Relaxed surfaces of Mg2AuPd3 (P21/m)

Miller indices refer to the conventional cell with roughly a = 5.5 Å, b = 4.2 Å, c = 8.1 Å, beta = 90.3°. A slab's termination, or an adsorbate's site, needn't be the most stable one. Unless it was free, the lattice is the bulk crystal's, which may come from another functional.

A (013) slab (8 Au, 16 Mg and 24 Pd atoms), relaxed in RPBE:
48
Lattice="5.6406 0 0 0.3724 15.2348 0 0 0 21.5544" pbc="T T F"
Mg 0.948 2.182 7.182
Au 0.577 7.316 7.222
Mg 2.089 9.847 7.18
Pd 1.944 4.78 7.31
Mg 4.698 4.898 7.334
Pd 1.134 12.44 7.262
Mg 3.983 12.524 7.29
Pd 2.676 14.947 7.301
Au 5.491 15.038 7.328
Pd 3.711 2.288 7.398
Pd 3.395 7.416 7.425
Pd 4.929 9.916 7.378
Mg 2.099 6.308 9.544
Pd 1.109 8.846 9.544
Pd 2.701 11.367 9.46
Mg 1.315 13.906 9.503
Pd 1.957 1.236 9.61
Au 0.504 3.738 9.552
Pd 3.339 3.866 9.687
Pd 4.946 6.357 9.68
Mg 3.946 8.928 9.682
Au 5.508 11.483 9.659
Pd 4.038 13.996 9.678
Mg 4.668 1.336 9.756
Mg 1.345 10.367 11.798
Au 0.505 0.22 11.895
Mg 2.067 2.774 11.872
Pd 1.067 5.345 11.874
Pd 2.674 7.837 11.868
Pd 4.056 10.467 11.944
Pd 2.348 12.941 11.877
Pd 4.903 2.857 12.011
Mg 3.914 5.395 12.01
Au 5.509 7.965 12.003
Pd 3.312 0.336 12.095
Mg 5.07 13.031 12.051
Pd 2.618 4.286 14.129
Pd 1.084 1.787 14.176
Mg 1.315 6.805 14.221
Pd 4.069 6.922 14.244
Pd 2.302 9.414 14.156
Au 0.895 11.9 14.227
Au 5.436 4.386 14.332
Pd 3.709 11.991 14.254
Mg 2.402 14.414 14.265
Pd 5.252 14.498 14.293
Mg 3.924 1.856 14.374
Mg 5.065 9.521 14.372

A (013) slab with H added as an adsorbate (16 Au, 1 H, 32 Mg and 48 Pd atoms), relaxed in RPBE with the first 48 atoms held:
97
Lattice="11.2812 0 0 0.3724 15.2348 0 0 0 21.5544" pbc="T T F"
Mg 0.948 2.182 5.932
Mg 6.589 2.182 5.932
Mg 2.089 9.847 5.93
Mg 7.73 9.847 5.93
Au 0.577 7.316 5.972
Au 6.217 7.316 5.972
Pd 1.134 12.44 6.012
Pd 6.774 12.44 6.012
Mg 3.983 12.524 6.04
Mg 9.624 12.524 6.04
Pd 3.711 2.288 6.148
Pd 9.352 2.288 6.148
Pd 1.944 4.78 6.06
Pd 7.585 4.78 6.06
Mg 4.698 4.898 6.084
Mg 10.338 4.898 6.084
Pd 4.929 9.916 6.128
Pd 10.569 9.916 6.128
Pd 2.676 14.947 6.051
Pd 8.317 14.947 6.051
Au 5.491 15.038 6.078
Au 11.131 15.038 6.078
Pd 3.395 7.416 6.175
Pd 9.036 7.416 6.175
Pd 2.701 11.367 8.21
Pd 8.342 11.367 8.21
Au 0.504 3.738 8.302
Au 6.145 3.738 8.302
Mg 2.099 6.308 8.294
Mg 7.74 6.308 8.294
Pd 1.109 8.846 8.294
Pd 6.75 8.846 8.294
Mg 1.315 13.906 8.253
Mg 6.955 13.906 8.253
Pd 1.957 1.236 8.36
Pd 7.598 1.236 8.36
Pd 3.339 3.866 8.437
Pd 8.98 3.866 8.437
Pd 4.946 6.357 8.43
Pd 10.586 6.357 8.43
Mg 3.946 8.928 8.432
Mg 9.586 8.928 8.432
Au 5.508 11.483 8.409
Au 11.149 11.483 8.409
Pd 4.038 13.996 8.428
Pd 9.678 13.996 8.428
Mg 4.668 1.336 8.506
Mg 10.309 1.336 8.506
Mg 1.347 10.364 10.547
Mg 6.986 10.37 10.548
Au 0.501 0.225 10.641
Au 6.147 0.222 10.65
Mg 2.06 2.763 10.629
Mg 7.709 2.772 10.625
Pd 1.064 5.34 10.624
Pd 6.705 5.344 10.628
Pd 2.669 7.833 10.62
Pd 8.31 7.84 10.621
Pd 2.349 12.944 10.625
Pd 7.995 12.945 10.628
Pd 4.057 10.462 10.69
Pd 9.697 10.468 10.691
Pd 3.313 0.329 10.839
Pd 8.955 0.323 10.846
Pd 4.901 2.853 10.759
Pd 10.545 2.856 10.759
Mg 3.911 5.391 10.757
Mg 9.55 5.398 10.762
Au 5.505 7.963 10.751
Au 11.146 7.964 10.753
Mg 5.074 13.026 10.802
Mg 10.723 13.037 10.809
Pd 6.732 1.79 12.93
Pd 2.602 4.26 12.865
Pd 8.254 4.287 12.88
Pd 2.315 9.41 12.907
Pd 7.954 9.427 12.906
Pd 1.072 1.784 13.035
Mg 1.313 6.805 12.976
Mg 6.953 6.808 12.973
Pd 4.061 6.919 12.992
Pd 9.703 6.934 12.999
Au 0.91 11.888 12.968
Au 6.549 11.906 12.98
Pd 3.72 11.99 13.002
Pd 9.37 12.027 12.99
Mg 2.417 14.403 13.022
Mg 8.037 14.423 13.031
Pd 5.255 14.494 13.045
Mg 3.938 1.852 13.125
Mg 9.566 1.855 13.133
Au 5.43 4.387 13.074
Au 11.069 4.4 13.068
Mg 5.075 9.522 13.119
Mg 10.708 9.527 13.122
Pd 10.908 14.507 13.144
H 0.404 0.392 13.915

A (013) slab with H added as an adsorbate (16 Au, 1 H, 32 Mg and 48 Pd atoms), relaxed in RPBE with the first 48 atoms held:
97
Lattice="11.2812 0 0 0.3724 15.2348 0 0 0 21.5544" pbc="T T F"
Mg 0.948 2.182 5.932
Mg 6.589 2.182 5.932
Mg 2.089 9.847 5.93
Mg 7.73 9.847 5.93
Au 0.577 7.316 5.972
Au 6.217 7.316 5.972
Pd 1.134 12.44 6.012
Pd 6.774 12.44 6.012
Mg 3.983 12.524 6.04
Mg 9.624 12.524 6.04
Pd 3.711 2.288 6.148
Pd 9.352 2.288 6.148
Pd 1.944 4.78 6.06
Pd 7.585 4.78 6.06
Mg 4.698 4.898 6.084
Mg 10.338 4.898 6.084
Pd 4.929 9.916 6.128
Pd 10.569 9.916 6.128
Pd 2.676 14.947 6.051
Pd 8.317 14.947 6.051
Au 5.491 15.038 6.078
Au 11.131 15.038 6.078
Pd 3.395 7.416 6.175
Pd 9.036 7.416 6.175
Pd 2.701 11.367 8.21
Pd 8.342 11.367 8.21
Au 0.504 3.738 8.302
Au 6.145 3.738 8.302
Mg 2.099 6.308 8.294
Mg 7.74 6.308 8.294
Pd 1.109 8.846 8.294
Pd 6.75 8.846 8.294
Mg 1.315 13.906 8.253
Mg 6.955 13.906 8.253
Pd 1.957 1.236 8.36
Pd 7.598 1.236 8.36
Pd 3.339 3.866 8.437
Pd 8.98 3.866 8.437
Pd 4.946 6.357 8.43
Pd 10.586 6.357 8.43
Mg 3.946 8.928 8.432
Mg 9.586 8.928 8.432
Au 5.508 11.483 8.409
Au 11.149 11.483 8.409
Pd 4.038 13.996 8.428
Pd 9.678 13.996 8.428
Mg 4.668 1.336 8.506
Mg 10.309 1.336 8.506
Au 6.146 0.221 10.649
Mg 2.061 2.779 10.625
Mg 7.701 2.776 10.626
Pd 6.707 5.346 10.625
Pd 1.065 5.355 10.628
Pd 2.669 7.845 10.609
Pd 8.307 7.845 10.621
Mg 1.328 10.369 10.552
Mg 6.989 10.369 10.552
Pd 2.355 12.943 10.63
Pd 7.987 12.945 10.628
Au 0.508 0.227 10.652
Au 11.133 7.965 10.745
Pd 4.02 10.451 10.725
Pd 9.703 10.467 10.705
Pd 3.313 0.337 10.843
Pd 8.952 0.339 10.844
Pd 4.898 2.854 10.757
Pd 10.536 2.856 10.762
Mg 3.912 5.396 10.762
Mg 9.549 5.393 10.757
Au 5.501 7.971 10.751
Mg 5.073 13.027 10.806
Mg 10.707 13.041 10.806
Pd 1.073 1.808 12.935
Pd 6.717 1.796 12.932
Pd 2.609 4.303 12.882
Pd 8.249 4.29 12.887
Pd 7.965 9.416 12.917
Mg 1.323 6.838 12.971
Mg 6.933 6.811 12.979
Pd 4.092 6.926 12.994
Pd 9.658 6.93 12.977
Pd 2.298 9.436 12.974
Au 0.903 11.95 12.96
Au 6.549 11.907 12.981
Pd 3.723 12.013 12.998
Pd 9.356 12.003 13.009
Mg 2.404 14.435 13.024
Mg 8.043 14.423 13.02
Mg 3.918 1.864 13.122
Mg 9.558 1.868 13.126
Au 5.428 4.39 13.075
Au 11.07 4.416 13.071
Mg 5.084 9.532 13.128
Mg 10.74 9.532 13.148
Pd 5.255 14.513 13.051
Pd 10.889 14.523 13.054
H 1.212 8.686 14.053

A (013) slab with H added as an adsorbate (16 Au, 1 H, 32 Mg and 48 Pd atoms), relaxed in RPBE with the first 48 atoms held:
97
Lattice="11.2812 0 0 0.3724 15.2348 0 0 0 21.5544" pbc="T T F"
Mg 0.948 2.182 5.932
Mg 6.589 2.182 5.932
Mg 2.089 9.847 5.93
Mg 7.73 9.847 5.93
Au 0.577 7.316 5.972
Au 6.217 7.316 5.972
Pd 1.134 12.44 6.012
Pd 6.774 12.44 6.012
Mg 3.983 12.524 6.04
Mg 9.624 12.524 6.04
Pd 3.711 2.288 6.148
Pd 9.352 2.288 6.148
Pd 1.944 4.78 6.06
Pd 7.585 4.78 6.06
Mg 4.698 4.898 6.084
Mg 10.338 4.898 6.084
Pd 4.929 9.916 6.128
Pd 10.569 9.916 6.128
Pd 2.676 14.947 6.051
Pd 8.317 14.947 6.051
Au 5.491 15.038 6.078
Au 11.131 15.038 6.078
Pd 3.395 7.416 6.175
Pd 9.036 7.416 6.175
Pd 2.701 11.367 8.21
Pd 8.342 11.367 8.21
Au 0.504 3.738 8.302
Au 6.145 3.738 8.302
Mg 2.099 6.308 8.294
Mg 7.74 6.308 8.294
Pd 1.109 8.846 8.294
Pd 6.75 8.846 8.294
Mg 1.315 13.906 8.253
Mg 6.955 13.906 8.253
Pd 1.957 1.236 8.36
Pd 7.598 1.236 8.36
Pd 3.339 3.866 8.437
Pd 8.98 3.866 8.437
Pd 4.946 6.357 8.43
Pd 10.586 6.357 8.43
Mg 3.946 8.928 8.432
Mg 9.586 8.928 8.432
Au 5.508 11.483 8.409
Au 11.149 11.483 8.409
Pd 4.038 13.996 8.428
Pd 9.678 13.996 8.428
Mg 4.668 1.336 8.506
Mg 10.309 1.336 8.506
Mg 1.346 10.367 10.544
Mg 6.99 10.364 10.546
Au 0.508 0.215 10.646
Au 6.147 0.213 10.645
Mg 2.085 2.774 10.622
Mg 7.722 2.772 10.62
Pd 1.074 5.333 10.629
Pd 6.709 5.336 10.63
Pd 2.679 7.83 10.613
Pd 8.316 7.833 10.616
Pd 2.352 12.94 10.631
Pd 7.994 12.939 10.628
Pd 4.057 10.459 10.693
Pd 9.702 10.461 10.693
Pd 3.316 0.332 10.846
Pd 8.954 0.331 10.847
Pd 4.927 2.852 10.753
Pd 10.555 2.852 10.756
Mg 3.915 5.38 10.765
Mg 9.559 5.392 10.752
Au 5.506 7.955 10.76
Au 11.156 7.958 10.753
Mg 5.072 13.023 10.799
Mg 10.714 13.027 10.801
Pd 1.107 1.801 12.914
Pd 6.745 1.792 12.915
Pd 8.266 4.276 12.867
Pd 2.309 9.416 12.893
Pd 7.953 9.413 12.905
Pd 2.623 4.313 12.966
Mg 1.319 6.809 12.981
Mg 6.973 6.805 12.967
Pd 4.064 6.9 13.014
Pd 9.719 6.916 12.991
Au 0.904 11.9 12.974
Au 6.545 11.896 12.971
Pd 3.716 11.991 13.002
Pd 9.358 11.989 13.001
Mg 2.408 14.415 13.024
Mg 8.051 14.408 13.023
Pd 5.263 14.49 13.042
Pd 10.904 14.495 13.044
Mg 9.581 1.848 13.119
Mg 3.944 1.85 13.115
Au 5.479 4.366 13.121
Au 11.081 4.383 13.07
Mg 5.073 9.525 13.12
Mg 10.714 9.518 13.119
H 3.921 5.291 13.864

A (013) slab with CO added as an adsorbate (16 Au, 1 C, 32 Mg, 1 O and 48 Pd atoms), relaxed in RPBE with the first 48 atoms held:
98
Lattice="11.2812 0 0 0.3724 15.2348 0 0 0 21.5544" pbc="T T F"
Mg 0.948 2.182 5.932
Mg 6.589 2.182 5.932
Mg 2.089 9.847 5.93
Mg 7.73 9.847 5.93
Au 0.577 7.316 5.972
Au 6.217 7.316 5.972
Pd 1.134 12.44 6.012
Pd 6.774 12.44 6.012
Mg 3.983 12.524 6.04
Mg 9.624 12.524 6.04
Pd 3.711 2.288 6.148
Pd 9.352 2.288 6.148
Pd 1.944 4.78 6.06
Pd 7.585 4.78 6.06
Mg 4.698 4.898 6.084
Mg 10.338 4.898 6.084
Pd 4.929 9.916 6.128
Pd 10.569 9.916 6.128
Pd 2.676 14.947 6.051
Pd 8.317 14.947 6.051
Au 5.491 15.038 6.078
Au 11.131 15.038 6.078
Pd 3.395 7.416 6.175
Pd 9.036 7.416 6.175
Pd 2.701 11.367 8.21
Pd 8.342 11.367 8.21
Au 0.504 3.738 8.302
Au 6.145 3.738 8.302
Mg 2.099 6.308 8.294
Mg 7.74 6.308 8.294
Pd 1.109 8.846 8.294
Pd 6.75 8.846 8.294
Mg 1.315 13.906 8.253
Mg 6.955 13.906 8.253
Pd 1.957 1.236 8.36
Pd 7.598 1.236 8.36
Pd 3.339 3.866 8.437
Pd 8.98 3.866 8.437
Pd 4.946 6.357 8.43
Pd 10.586 6.357 8.43
Mg 3.946 8.928 8.432
Mg 9.586 8.928 8.432
Au 5.508 11.483 8.409
Au 11.149 11.483 8.409
Pd 4.038 13.996 8.428
Pd 9.678 13.996 8.428
Mg 4.668 1.336 8.506
Mg 10.309 1.336 8.506
Mg 7.007 10.349 10.534
Mg 1.362 10.364 10.544
Au 0.506 0.22 10.642
Mg 2.065 2.778 10.62
Mg 7.705 2.764 10.626
Pd 1.072 5.343 10.626
Pd 6.712 5.333 10.626
Pd 2.686 7.837 10.62
Pd 8.324 7.817 10.606
Pd 2.377 12.941 10.632
Pd 8.006 12.943 10.625
Au 6.142 0.198 10.675
Au 5.515 7.96 10.746
Au 11.161 7.964 10.748
Pd 4.072 10.493 10.741
Pd 9.718 10.456 10.691
Pd 3.319 0.332 10.836
Pd 8.952 0.331 10.84
Pd 4.904 2.844 10.761
Pd 10.538 2.852 10.764
Mg 3.921 5.387 10.755
Mg 9.562 5.386 10.757
Mg 5.092 13.03 10.79
Mg 10.727 13.024 10.798
Pd 1.079 1.806 12.921
Pd 6.716 1.768 12.938
Pd 2.623 4.297 12.877
Pd 8.264 4.27 12.876
Pd 7.996 9.379 12.9
Pd 2.356 9.45 12.909
Au 6.622 11.842 12.91
Mg 1.336 6.824 12.968
Mg 6.973 6.79 12.971
Pd 4.09 6.912 12.992
Pd 9.726 6.925 12.989
Au 0.934 11.909 12.978
Pd 9.404 11.98 13.003
Mg 8.069 14.404 13.027
Mg 2.346 14.454 12.974
Pd 10.887 14.493 13.042
Mg 9.566 1.849 13.13
Mg 3.915 1.875 13.129
Au 5.445 4.378 13.077
Au 11.083 4.397 13.076
Mg 5.112 9.486 13.121
Mg 10.753 9.519 13.127
Pd 3.772 12.06 13.146
Pd 5.242 14.488 13.134
C 4.545 13.266 14.614
O 4.547 13.209 15.792

A (013) slab with CO added as an adsorbate (16 Au, 1 C, 32 Mg, 1 O and 48 Pd atoms), relaxed in RPBE with the first 48 atoms held:
98
Lattice="11.2812 0 0 0.3724 15.2348 0 0 0 21.5544" pbc="T T F"
Mg 0.948 2.182 5.932
Mg 6.589 2.182 5.932
Mg 2.089 9.847 5.93
Mg 7.73 9.847 5.93
Au 0.577 7.316 5.972
Au 6.217 7.316 5.972
Pd 1.134 12.44 6.012
Pd 6.774 12.44 6.012
Mg 3.983 12.524 6.04
Mg 9.624 12.524 6.04
Pd 3.711 2.288 6.148
Pd 9.352 2.288 6.148
Pd 1.944 4.78 6.06
Pd 7.585 4.78 6.06
Mg 4.698 4.898 6.084
Mg 10.338 4.898 6.084
Pd 4.929 9.916 6.128
Pd 10.569 9.916 6.128
Pd 2.676 14.947 6.051
Pd 8.317 14.947 6.051
Au 5.491 15.038 6.078
Au 11.131 15.038 6.078
Pd 3.395 7.416 6.175
Pd 9.036 7.416 6.175
Pd 2.701 11.367 8.21
Pd 8.342 11.367 8.21
Au 0.504 3.738 8.302
Au 6.145 3.738 8.302
Mg 2.099 6.308 8.294
Mg 7.74 6.308 8.294
Pd 1.109 8.846 8.294
Pd 6.75 8.846 8.294
Mg 1.315 13.906 8.253
Mg 6.955 13.906 8.253
Pd 1.957 1.236 8.36
Pd 7.598 1.236 8.36
Pd 3.339 3.866 8.437
Pd 8.98 3.866 8.437
Pd 4.946 6.357 8.43
Pd 10.586 6.357 8.43
Mg 3.946 8.928 8.432
Mg 9.586 8.928 8.432
Au 5.508 11.483 8.409
Au 11.149 11.483 8.409
Pd 4.038 13.996 8.428
Pd 9.678 13.996 8.428
Mg 4.668 1.336 8.506
Mg 10.309 1.336 8.506
Mg 1.348 10.362 10.538
Mg 6.988 10.37 10.547
Au 6.153 0.227 10.647
Mg 2.07 2.776 10.619
Mg 7.711 2.775 10.623
Pd 1.069 5.345 10.625
Pd 6.706 5.348 10.626
Pd 2.672 7.836 10.618
Pd 8.313 7.838 10.619
Pd 2.351 12.946 10.627
Pd 7.993 12.945 10.627
Au 0.498 0.198 10.687
Pd 4.059 10.468 10.693
Pd 9.701 10.47 10.692
Pd 3.309 0.339 10.84
Pd 10.55 2.842 10.76
Pd 4.905 2.861 10.758
Mg 3.915 5.398 10.757
Mg 9.558 5.392 10.757
Au 5.507 7.969 10.75
Au 11.147 7.963 10.75
Mg 5.073 13.035 10.801
Mg 10.71 13.038 10.808
Pd 8.97 0.314 10.868
Pd 1.105 1.832 12.924
Pd 6.718 1.805 12.925
Pd 2.615 4.308 12.88
Pd 8.245 4.315 12.881
Pd 2.309 9.416 12.905
Pd 7.942 9.427 12.904
Au 0.903 11.888 12.922
Mg 1.309 6.816 12.977
Mg 6.945 6.824 12.976
Pd 4.062 6.933 12.994
Pd 9.7 6.932 12.996
Au 6.536 11.91 12.978
Pd 3.716 11.998 13.003
Pd 9.349 11.995 12.989
Mg 2.428 14.426 13.009
Mg 8.02 14.424 13.009
Pd 5.252 14.507 13.044
Mg 3.927 1.87 13.122
Mg 9.542 1.924 13.129
Au 5.43 4.401 13.076
Au 11.071 4.408 13.072
Mg 5.068 9.527 13.124
Mg 10.703 9.519 13.114
Pd 10.9 14.619 13.212
C 10.92 14.508 15.124
O 10.926 14.413 16.278

A (210) slab (8 Au, 16 Mg and 24 Pd atoms), relaxed in RPBE:
48
Lattice="8.4147 0 0 -0.2496 10.1736 0 0 0 21.809" pbc="T T F"
Mg 3.292 4.714 7.206
Au 1.779 7.281 7.199
Mg 0.568 9.869 7.152
Pd 2.145 2.205 7.259
Pd 0.51 4.649 7.355
Pd 3.31 9.708 7.394
Mg 4.947 1.901 7.505
Au 6.183 9.566 7.549
Pd 7.71 1.989 7.56
Pd 6.055 4.453 7.638
Mg 7.361 6.939 7.588
Pd 4.634 7.082 7.572
Au 2.042 0.605 9.542
Mg 0.808 3.161 9.528
Pd 2.123 5.694 9.505
Pd 3.571 3.122 9.576
Pd 0.466 8.211 9.606
Mg 3.245 8.196 9.62
Pd 4.893 0.416 9.881
Mg 7.623 0.356 9.94
Mg 4.915 5.483 9.872
Pd 7.684 5.501 9.89
Pd 6.064 7.986 9.931
Au 6.383 2.9 9.955
Pd 0.73 1.551 11.919
Mg 3.499 1.569 11.937
Au 2.031 4.152 11.854
Pd 3.522 6.636 11.928
Mg 0.791 6.697 11.869
Pd 2.101 9.24 11.878
Pd 4.844 3.93 12.232
Mg 4.92 9.03 12.189
Pd 7.699 9.015 12.203
Pd 6.292 1.359 12.304
Mg 7.607 3.891 12.281
Au 6.373 6.447 12.267
Mg 1.054 0.113 14.221
Pd 2.36 2.599 14.171
Pd 0.705 5.063 14.249
Pd 3.531 10.144 14.237
Mg 3.468 5.151 14.304
Au 1.982 7.659 14.26
Pd 4.855 7.518 14.415
Pd 7.904 2.403 14.454
Pd 6.27 4.847 14.55
Mg 5.122 2.338 14.603
Au 6.386 9.945 14.61
Mg 7.597 7.356 14.657

A (210) slab with H added as an adsorbate (8 Au, 1 H, 16 Mg and 24 Pd atoms), relaxed in RPBE with the first 24 atoms held:
49
Lattice="8.4147 0 0 -0.2496 10.1736 0 0 0 21.809" pbc="T T F"
Au 1.779 7.281 5.949
Mg 0.568 9.869 5.902
Pd 2.145 2.205 6.009
Mg 3.292 4.714 5.956
Pd 0.51 4.649 6.105
Pd 3.31 9.708 6.144
Mg 4.947 1.901 6.255
Pd 7.71 1.989 6.31
Mg 7.361 6.939 6.338
Pd 4.634 7.082 6.322
Au 6.183 9.566 6.299
Pd 6.055 4.453 6.388
Au 2.042 0.605 8.292
Pd 3.571 3.122 8.326
Mg 0.808 3.161 8.278
Pd 2.123 5.694 8.255
Pd 0.466 8.211 8.356
Mg 3.245 8.196 8.37
Pd 4.893 0.416 8.631
Mg 4.915 5.483 8.622
Pd 7.684 5.501 8.64
Mg 7.623 0.356 8.69
Au 6.383 2.9 8.705
Pd 6.064 7.986 8.681
Au 2.037 4.153 10.612
Mg 0.788 6.699 10.618
Pd 2.11 9.243 10.631
Pd 0.731 1.562 10.657
Mg 3.502 1.57 10.683
Pd 3.521 6.648 10.672
Mg 4.923 9.048 10.938
Pd 7.706 9.024 10.946
Pd 4.847 3.939 10.983
Mg 7.608 3.903 11.019
Au 6.375 6.456 11.015
Pd 6.292 1.367 11.051
Pd 2.362 2.596 12.945
Mg 1.04 0.119 12.967
Pd 0.698 5.053 12.995
Mg 3.466 5.179 13.044
Au 1.966 7.654 13.004
Pd 4.838 7.553 13.144
Pd 3.496 10.152 13.083
Pd 7.885 2.416 13.184
Pd 6.264 4.862 13.296
Mg 5.133 2.345 13.353
Mg 7.59 7.367 13.404
Au 6.396 9.951 13.353
H 3.129 1.413 13.982

A (210) slab with H added as an adsorbate (8 Au, 1 H, 16 Mg and 24 Pd atoms), relaxed in RPBE with the first 24 atoms held:
49
Lattice="8.4147 0 0 -0.2496 10.1736 0 0 0 21.809" pbc="T T F"
Au 1.779 7.281 5.949
Mg 0.568 9.869 5.902
Pd 2.145 2.205 6.009
Mg 3.292 4.714 5.956
Pd 0.51 4.649 6.105
Pd 3.31 9.708 6.144
Mg 4.947 1.901 6.255
Pd 7.71 1.989 6.31
Mg 7.361 6.939 6.338
Pd 4.634 7.082 6.322
Au 6.183 9.566 6.299
Pd 6.055 4.453 6.388
Au 2.042 0.605 8.292
Pd 3.571 3.122 8.326
Mg 0.808 3.161 8.278
Pd 2.123 5.694 8.255
Pd 0.466 8.211 8.356
Mg 3.245 8.196 8.37
Pd 4.893 0.416 8.631
Mg 4.915 5.483 8.622
Pd 7.684 5.501 8.64
Mg 7.623 0.356 8.69
Au 6.383 2.9 8.705
Pd 6.064 7.986 8.681
Au 2.03 4.166 10.612
Mg 0.795 6.705 10.616
Pd 2.12 9.25 10.626
Pd 0.743 1.553 10.672
Mg 3.518 1.574 10.675
Pd 3.528 6.635 10.678
Mg 4.931 9.031 10.929
Pd 7.711 9.02 10.946
Pd 6.306 1.356 11.044
Pd 4.842 3.941 10.992
Mg 7.615 3.895 11.034
Au 6.375 6.45 11.014
Pd 2.421 2.596 12.906
Mg 1.088 0.115 12.969
Au 2.004 7.653 12.992
Pd 3.57 10.147 12.976
Pd 0.73 5.052 13.063
Mg 3.487 5.164 13.059
Pd 7.928 2.432 13.228
Pd 4.882 7.522 13.151
Pd 6.318 4.865 13.327
Au 6.428 9.948 13.339
Mg 5.168 2.345 13.353
Mg 7.626 7.359 13.412
H 7.822 4.078 14.045

A (210) slab with H added as an adsorbate (8 Au, 1 H, 16 Mg and 24 Pd atoms), relaxed in RPBE with the first 24 atoms held:
49
Lattice="8.4147 0 0 -0.2496 10.1736 0 0 0 21.809" pbc="T T F"
Au 1.779 7.281 5.949
Mg 0.568 9.869 5.902
Pd 2.145 2.205 6.009
Mg 3.292 4.714 5.956
Pd 0.51 4.649 6.105
Pd 3.31 9.708 6.144
Mg 4.947 1.901 6.255
Pd 7.71 1.989 6.31
Mg 7.361 6.939 6.338
Pd 4.634 7.082 6.322
Au 6.183 9.566 6.299
Pd 6.055 4.453 6.388
Au 2.042 0.605 8.292
Pd 3.571 3.122 8.326
Mg 0.808 3.161 8.278
Pd 2.123 5.694 8.255
Pd 0.466 8.211 8.356
Mg 3.245 8.196 8.37
Pd 4.893 0.416 8.631
Mg 4.915 5.483 8.622
Pd 7.684 5.501 8.64
Mg 7.623 0.356 8.69
Au 6.383 2.9 8.705
Pd 6.064 7.986 8.681
Au 2.041 4.156 10.598
Mg 0.789 6.709 10.612
Pd 2.105 9.252 10.624
Pd 0.736 1.555 10.655
Mg 3.506 1.574 10.678
Pd 3.518 6.634 10.681
Mg 4.923 9.028 10.925
Pd 7.698 9.031 10.947
Pd 4.847 3.925 11.001
Mg 7.616 3.899 11.044
Au 6.38 6.446 11.019
Pd 6.294 1.364 11.054
Mg 1.071 0.115 12.977
Pd 2.385 2.612 12.966
Au 1.972 7.658 12.991
Pd 3.542 10.149 12.963
Pd 0.735 5.066 13.069
Mg 3.49 5.167 13.067
Pd 7.923 2.384 13.215
Pd 4.857 7.533 13.155
Pd 6.273 4.859 13.307
Au 6.39 9.955 13.343
Mg 5.137 2.341 13.357
Mg 7.595 7.371 13.408
H 0.871 3.384 13.827

A (210) slab with H added as an adsorbate (8 Au, 1 H, 16 Mg and 24 Pd atoms), relaxed in RPBE with the first 24 atoms held:
49
Lattice="8.4147 0 0 -0.2496 10.1736 0 0 0 21.809" pbc="T T F"
Au 1.779 7.281 5.949
Mg 0.568 9.869 5.902
Pd 2.145 2.205 6.009
Mg 3.292 4.714 5.956
Pd 0.51 4.649 6.105
Pd 3.31 9.708 6.144
Mg 4.947 1.901 6.255
Pd 7.71 1.989 6.31
Mg 7.361 6.939 6.338
Pd 4.634 7.082 6.322
Au 6.183 9.566 6.299
Pd 6.055 4.453 6.388
Au 2.042 0.605 8.292
Pd 3.571 3.122 8.326
Mg 0.808 3.161 8.278
Pd 2.123 5.694 8.255
Pd 0.466 8.211 8.356
Mg 3.245 8.196 8.37
Pd 4.893 0.416 8.631
Mg 4.915 5.483 8.622
Pd 7.684 5.501 8.64
Mg 7.623 0.356 8.69
Au 6.383 2.9 8.705
Pd 6.064 7.986 8.681
Au 2.037 4.166 10.597
Mg 0.806 6.711 10.614
Pd 2.111 9.249 10.624
Pd 0.721 1.564 10.652
Mg 3.502 1.583 10.684
Pd 3.543 6.632 10.7
Pd 4.839 3.954 10.95
Mg 4.932 9.038 10.929
Pd 7.705 9.033 10.945
Mg 7.598 3.898 11.021
Au 6.415 6.443 11.038
Pd 6.274 1.383 11.068
Pd 2.339 2.614 12.891
Pd 3.799 0.007 12.968
Mg 1.067 0.123 12.968
Pd 0.679 5.1 12.953
Au 1.984 7.68 13.004
Mg 3.482 5.159 13.129
Pd 4.855 7.571 13.149
Pd 7.933 2.409 13.182
Mg 5.123 2.384 13.402
Pd 6.212 4.882 13.355
Mg 7.597 7.391 13.415
Au 6.396 9.977 13.359
H 5.142 4.211 14.464

A (210) slab with CO added as an adsorbate (8 Au, 1 C, 16 Mg, 1 O and 24 Pd atoms), relaxed in RPBE with the first 24 atoms held:
50
Lattice="8.4147 0 0 -0.2496 10.1736 0 0 0 21.809" pbc="T T F"
Au 1.779 7.281 5.949
Mg 0.568 9.869 5.902
Pd 2.145 2.205 6.009
Mg 3.292 4.714 5.956
Pd 0.51 4.649 6.105
Pd 3.31 9.708 6.144
Mg 4.947 1.901 6.255
Pd 7.71 1.989 6.31
Mg 7.361 6.939 6.338
Pd 4.634 7.082 6.322
Au 6.183 9.566 6.299
Pd 6.055 4.453 6.388
Au 2.042 0.605 8.292
Pd 3.571 3.122 8.326
Mg 0.808 3.161 8.278
Pd 2.123 5.694 8.255
Pd 0.466 8.211 8.356
Mg 3.245 8.196 8.37
Pd 4.893 0.416 8.631
Mg 4.915 5.483 8.622
Pd 7.684 5.501 8.64
Mg 7.623 0.356 8.69
Au 6.383 2.9 8.705
Pd 6.064 7.986 8.681
Au 2.025 4.177 10.626
Mg 0.798 6.718 10.596
Pd 2.113 9.246 10.627
Pd 0.738 1.565 10.684
Mg 3.511 1.568 10.67
Pd 3.534 6.634 10.676
Mg 4.929 9.027 10.925
Pd 7.703 9.023 10.943
Pd 6.302 1.362 11.047
Pd 4.851 3.933 11.012
Mg 7.62 3.896 11.016
Au 6.384 6.438 11.018
Pd 2.416 2.574 12.9
Mg 1.079 0.101 12.969
Au 1.993 7.626 12.99
Pd 3.553 10.107 12.976
Pd 0.727 5.007 13.135
Mg 3.488 5.157 13.062
Pd 4.886 7.51 13.149
Mg 5.121 2.301 13.342
Pd 7.91 2.445 13.26
Au 6.411 9.945 13.342
Pd 6.328 4.837 13.362
Mg 7.628 7.388 13.383
C 7.874 4.077 14.601
O 7.997 4.074 15.783
